Relaxed structures: La3NiIn5

In La3NiIn5, one In atom in 15 (9-fold site) was replaced by Sn or Tl. All runs used one cell of 27 atoms, in which the atoms and the lattice relaxed.

La3NiIn5 (P31m), relaxed in HSE06:
{"group": "P31m", "cell": {"a": 7.663, "c": 4.669}, "sites": [["In", "2b", "1/3", "2/3", 0.4999], ["In", "3c", 0, 0.2329, 0.5001], ["La", "3c", 0, 0.611, 0], ["Ni", "1a", 0, 0, 0]]}

La3NiIn5 (P31m), relaxed in HSEsol:
{"group": "P31m", "cell": {"a": 7.574, "c": 4.616}, "sites": [["In", "2b", "1/3", "2/3", 0.5001], ["In", "3c", 0, 0.7672, 0.4999], ["La", "3c", 0, 0.3894, 0], ["Ni", "1a", 0, 0, 0.0001]]}

Sn substituting for In (9-fold site) in La3NiIn5 (P31m), 1 in 15, relaxed in r2SCAN:
{"group": "R3", "cell": {"a": 13.365, "c": 13.913}, "sites": [["In", "3a", 0, 0, 0.5001], ["In", "3a", 0, 0, 0.8331], ["In", "9b", 0.0003, 0.6667, 0.8333], ["In", "9b", 0.1511, 0.4066, 0.8337], ["In", "9b", 0.154, 0.4105, 0.1666], ["In", "9b", 0.1571, 0.411, 0.4998], ["La", "9b", 0.0758, 0.8714, 0.3329], ["La", "9b", 0.0761, 0.8719, 0.0007], ["La", "9b", 0.0762, 0.8713, 0.6664], ["Ni", "9b", 0.0005, 0.3348, 0.6667], ["Sn", "3a", 0, 0, 0.1668]]}

Sn substituting for In (9-fold site) in La3NiIn5 (P31m), 1 in 15, relaxed in PBEsol:
{"group": "R3", "cell": {"a": 13.221, "c": 13.655}, "sites": [["In", "3a", 0, 0, 0.1659], ["In", "3a", 0, 0, 0.834], ["In", "9b", 0.0002, 0.6673, 0.5], ["In", "9b", 0.1523, 0.4074, 0.167], ["In", "9b", 0.1542, 0.4104, 0.5002], ["In", "9b", 0.1568, 0.4109, 0.833], ["La", "9b", 0.0745, 0.8712, 0.6664], ["La", "9b", 0.075, 0.8704, 0.9998], ["La", "9b", 0.075, 0.8716, 0.3338], ["Ni", "9b", 0, 0.3326, 0.3333], ["Sn", "3a", 0, 0, 0.5]]}

Sn substituting for In (9-fold site) in La3NiIn5 (P31m), 1 in 15, relaxed in HSE06:
{"group": "R3", "cell": {"a": 13.314, "c": 13.939}, "sites": [["In", "3a", 0, 0, 0.1663], ["In", "3a", 0, 0, 0.8336], ["In", "9b", 0.0001, 0.6669, 0.5], ["In", "9b", 0.1525, 0.4075, 0.1671], ["In", "9b", 0.1545, 0.4107, 0.5], ["In", "9b", 0.1574, 0.4112, 0.8331], ["La", "9b", 0.074, 0.8707, 0.6662], ["La", "9b", 0.0744, 0.8711, 0.334], ["La", "9b", 0.0746, 0.8703, 0.9998], ["Ni", "9b", 0.0006, 0.3348, 0], ["Sn", "3a", 0, 0, 0.5001]]}

Sn substituting for In (9-fold site) in La3NiIn5 (P31m), 1 in 15, relaxed in HSEsol:
{"group": "R3", "cell": {"a": 13.158, "c": 13.781}, "sites": [["In", "3a", 0, 0, 0.1662], ["In", "3a", 0, 0, 0.8338], ["In", "9b", 0.0001, 0.6671, 0.5], ["In", "9b", 0.1526, 0.4076, 0.167], ["In", "9b", 0.1545, 0.4106, 0.5], ["In", "9b", 0.1574, 0.4112, 0.8331], ["La", "9b", 0.0734, 0.8704, 0.6663], ["La", "9b", 0.0739, 0.8708, 0.3338], ["La", "9b", 0.0741, 0.87, 0.9998], ["Ni", "9b", 0.0005, 0.3346, 0], ["Sn", "3a", 0, 0, 0.5001]]}

Tl substituting for In (9-fold site) in La3NiIn5 (P31m), 1 in 15, relaxed in r2SCAN:
{"group": "R3", "cell": {"a": 13.347, "c": 13.957}, "sites": [["In", "3a", 0, 0, 0.4996], ["In", "3a", 0, 0, 0.8335], ["In", "9b", 0.0005, 0.6669, 0.5], ["In", "9b", 0.1518, 0.4071, 0.8335], ["In", "9b", 0.155, 0.4112, 0.1665], ["In", "9b", 0.1557, 0.411, 0.5], ["La", "9b", 0.0754, 0.8713, 0.6665], ["La", "9b", 0.0756, 0.8715, 0.0006], ["La", "9b", 0.0758, 0.8712, 0.3329], ["Ni", "9b", 0.0001, 0.3331, 0.3334], ["Tl", "3a", 0, 0, 0.1669]]}

Tl substituting for In (9-fold site) in La3NiIn5 (P31m), 1 in 15, relaxed in PBEsol:
{"group": "R3", "cell": {"a": 13.197, "c": 13.721}, "sites": [["In", "3a", 0, 0, 0.4997], ["In", "3a", 0, 0, 0.8335], ["In", "9b", 0.0003, 0.6668, 0.5], ["In", "9b", 0.1524, 0.4075, 0.8334], ["In", "9b", 0.1552, 0.4112, 0.1666], ["In", "9b", 0.1558, 0.411, 0.5], ["La", "9b", 0.0745, 0.8708, 0.6665], ["La", "9b", 0.0748, 0.871, 0.0004], ["La", "9b", 0.0749, 0.8707, 0.333], ["Ni", "9b", 0, 0.3336, 0], ["Tl", "3a", 0, 0, 0.1668]]}

Tl substituting for In (9-fold site) in La3NiIn5 (P31m), 1 in 15, relaxed in HSE06:
{"group": "R3", "cell": {"a": 13.296, "c": 13.983}, "sites": [["In", "3a", 0, 0, 0.1667], ["In", "3a", 0, 0, 0.8331], ["In", "9b", 0.0004, 0.6669, 0.8333], ["In", "9b", 0.1528, 0.4077, 0.1668], ["In", "9b", 0.1556, 0.4113, 0.4999], ["In", "9b", 0.1562, 0.4113, 0.8333], ["La", "9b", 0.074, 0.8706, 0.9999], ["La", "9b", 0.0741, 0.8707, 0.3338], ["La", "9b", 0.0743, 0.8705, 0.6663], ["Ni", "9b", 0.0002, 0.3335, 0.3333], ["Tl", "3a", 0, 0, 0.5001]]}

Tl substituting for In (9-fold site) in La3NiIn5 (P31m), 1 in 15, relaxed in HSEsol:
{"group": "R3", "cell": {"a": 13.14, "c": 13.826}, "sites": [["In", "3a", 0, 0, 0.1667], ["In", "3a", 0, 0, 0.8331], ["In", "9b", 0.0004, 0.6669, 0.8333], ["In", "9b", 0.1528, 0.4078, 0.1668], ["In", "9b", 0.1554, 0.4112, 0.4999], ["In", "9b", 0.156, 0.4112, 0.8333], ["La", "9b", 0.0736, 0.8703, 0.9999], ["La", "9b", 0.0736, 0.8705, 0.3338], ["La", "9b", 0.0738, 0.8702, 0.6663], ["Ni", "9b", 0.0002, 0.3335, 0.3333], ["Tl", "3a", 0, 0, 0.5001]]}
